Orthorhombic ScAgGa from first principles

The starting structure is a guess, made by putting other elements into another crystal's structure, and relaxing or resizing it with learned potentials.

Structure relaxed by r2SCAN in a DFT program. Relaxed separately: the hybrid HSE06, PBEsol and the machine-learned potential PET-OMat-S.

Computing times, on virtual CPUs of a shared AMD EPYC server
Method | k-points | One run
r2SCAN | 9×9×9 | 2 min on 1 CPU
PBEsol | 9×9×9 | 64 s on 1 CPU
r2SCAN (second run) | 9×9×9 | 73 s on 1 CPU
HSE06 | 7×7×7 | 72 s on 6 CPUs
PET-OMat-S | n/a | under 1 s on 1 CPU
One run is the wall time to compute the 6-atom cell from scratch, at fixed geometry with those k-points, plus any analysis of its bands, orbitals and charges, which differs between methods.

HSE06 tends to make a metal's bands too wide and its moments too large, so a GGA is often nearer to measurement. The density of states is a broadened average over interpolated bands, and can be 20% or more from the value at the Fermi level itself.

data_ScAgGa
_symmetry_space_group_name_H-M 'Imm2'
_symmetry_Int_Tables_number 44
_cell_length_a 4.447
_cell_length_b 6.492
_cell_length_c 7.684
_cell_angle_alpha 90
_cell_angle_beta 90
_cell_angle_gamma 90
loop_
_atom_site_label
_atom_site_fract_x
_atom_site_fract_y
_atom_site_fract_z
Sc1 0 0 0.9893
Sc2 0.5 0 0.4683
Ga1 0 0.2872 0.3115
Ag1 0 0.2414 0.6445

Property | r2SCAN | HSE06 | PBEsol | PET-OMat-S
Formation energy (eV/atom) | −0.488 | −0.488 | −0.497 | −0.452
Volume per atom (Å³) | 18.49 | 18.71 | 18.00 | 18.92
Bulk modulus (GPa) | n/a | 90 | 96 | 82
Density of states within 0.4 eV of E_F (states/eV per atom) | 0.50 | 0.35 | 0.59 | n/a
Shear modulus (GPa) | n/a | 53 | 48 | 43
Debye temperature from elasticity (K) | n/a | 354 | 337 | 319

It has no band gap in r2SCAN, and the states at the Fermi level are mainly Sc d. It has none in HSE06 either.

At 0 K, r2SCAN finds no imaginary vibration at the zone centre.